Relaxed surfaces of BiLiO4H2 (C2/c)

Miller indices refer to the conventional cell with roughly a = 10.0 Å, b = 6.4 Å, c = 5.5 Å, beta = 106.8°. A slab's termination, or an adsorbate's site, needn't be the most stable one. Unless it was free, the lattice is the bulk crystal's, which may come from another functional.

A (100) slab (6 Bi, 12 H, 6 Li and 24 O atoms), relaxed in r2SCAN+D4:
48
Lattice="5.5278 0 0 0 6.3615 0 0 0 28.1322" pbc="T T F"
H 0.463 2.158 7.24
H 3.227 4.204 7.24
O 3.19 0.73 8.206
O 0.498 2.373 8.177
O 3.262 3.988 8.177
O 0.426 5.632 8.206
Li 4.143 2.431 9.24
Li 1.379 3.931 9.24
Bi 1.408 0.802 9.292
Bi 4.172 5.559 9.292
O 2.264 2.416 10.309
O 5.028 3.945 10.309
O 5.141 0.761 10.384
O 2.378 5.6 10.384
H 2.097 2.386 11.284
H 4.861 3.975 11.284
H 4.865 0.84 12.036
H 2.101 5.522 12.036
O 4.687 0.792 13.009
O 1.858 2.448 12.972
O 4.622 3.914 12.972
O 1.924 5.57 13.009
Li 2.827 0.737 14.066
Bi 0.063 2.353 14.066
Bi 2.827 4.009 14.066
Li 0.063 5.624 14.066
O 0.967 0.792 15.123
O 3.73 5.57 15.123
O 3.796 2.448 15.16
O 1.032 3.914 15.16
H 0.789 0.84 16.096
H 3.553 5.522 16.096
H 3.557 2.386 16.848
H 0.793 3.975 16.848
O 0.513 0.761 17.748
O 3.276 5.6 17.748
O 3.39 2.416 17.823
O 0.626 3.945 17.823
Bi 4.246 0.802 18.841
Bi 1.482 5.559 18.841
Li 1.511 2.431 18.892
Li 4.275 3.931 18.892
O 2.464 0.73 19.926
O 5.228 5.632 19.926
O 5.156 2.373 19.955
O 2.392 3.988 19.955
H 5.191 2.158 20.892
H 2.427 4.204 20.892

A (110) slab (4 Bi, 8 H, 4 Li and 16 O atoms), relaxed in r2SCAN+D4:
32
Lattice="5.5278 0 0 1.445 5.7565 0 0 0 25.9257" pbc="T T F"
H 1.604 5.216 7.563
O 0.326 0.386 7.776
Li 4.131 1.271 8.51
O 2.384 2.165 8.895
O 4.621 5.267 9.091
H 2.184 2.965 9.436
Bi 1.389 0.471 9.606
O 5.123 1.332 10.302
O 1.854 4.447 10.308
Bi 5.583 5.284 11.001
H 4.867 2.748 11.16
O 2.342 0.488 11.533
O 4.693 3.541 11.728
Li 2.826 4.417 12.342
H 2.094 1.834 12.544
O 6.491 5.324 12.884
O 1.927 2.674 13.041
H 4.879 0.407 13.381
Li 5.592 3.581 13.583
O 3.725 4.457 14.198
O 4.631 1.754 14.393
H 3.55 5.25 14.765
Bi 2.835 2.714 14.925
O 1.85 0.91 15.624
O 1.036 3.55 15.618
Bi 5.584 1.77 16.32
H 6.234 5.033 16.489
O 3.797 2.731 16.835
O 4.589 0.076 17.03
Li 2.842 0.971 17.415
O 1.12 1.855 18.15
H 1.286 2.782 18.363

A (310) slab (8 Bi, 16 H, 8 Li and 32 O atoms), relaxed in r2SCAN+D4:
64
Lattice="5.5278 0 0 1.445 10.6806 0 0 0 28.783" pbc="T T F"
H 5.593 0.98 7.512
O 0.304 1.69 8.121
O 3.178 0.261 8.809
Li 4.129 2.093 9.231
H 4.659 7.883 9.215
O 1.841 9.628 9.454
Bi 1.381 0.819 9.728
O 2.375 2.642 9.972
H 1.899 5.989 10.18
O 4.687 8.107 10.151
Bi 5.589 10.008 10.468
O 5.126 1.231 10.789
H 2.167 3.061 10.843
O 1.926 6.617 10.909
Li 2.796 8.53 11.143
O 3.79 10.535 11.404
O 4.618 5.179 11.682
Li 5.566 7.161 11.807
O 6.451 8.999 12.083
H 4.859 2.007 12.22
O 1.864 3.868 12.325
Bi 2.841 5.743 12.623
O 3.688 7.651 12.774
H 2.087 0.492 12.947
H 6.292 9.455 12.949
O 4.682 2.405 13.11
Bi 5.59 4.273 13.339
O 1.044 6.165 13.615
H 3.535 8.055 13.664
O 1.916 0.961 13.801
Li 2.827 2.803 14.062
O 3.809 4.86 14.307
O 6.054 10.131 14.476
Li 5.591 1.508 14.721
O 0.975 3.349 14.982
H 6.328 6.936 15.119
O 3.291 8.826 15.168
Bi 2.828 0.037 15.444
O 3.736 1.905 15.673
H 0.803 3.818 15.836
H 3.571 5.536 15.834
O 6.175 7.34 16.009
Bi 1.494 9.248 16.16
O 1.026 0.443 16.458
H 3.559 2.304 16.563
O 3.411 5.992 16.7
Li 4.297 7.83 16.976
O 5.245 9.812 17.101
O 6.073 4.457 17.379
Li 1.539 6.461 17.64
H 0.723 1.25 17.94
O 2.409 8.374 17.874
O 3.292 3.08 17.994
Bi 4.274 4.983 18.315
O 5.176 6.884 18.632
H 2.436 9.002 18.603
O 0.515 1.669 18.811
Bi 1.509 3.491 19.055
O 2.494 5.364 19.329
Li 4.289 2.217 19.552
H 5.204 7.108 19.568
O 5.24 4.05 19.974
O 2.586 2.62 20.662
H 2.825 3.331 21.271
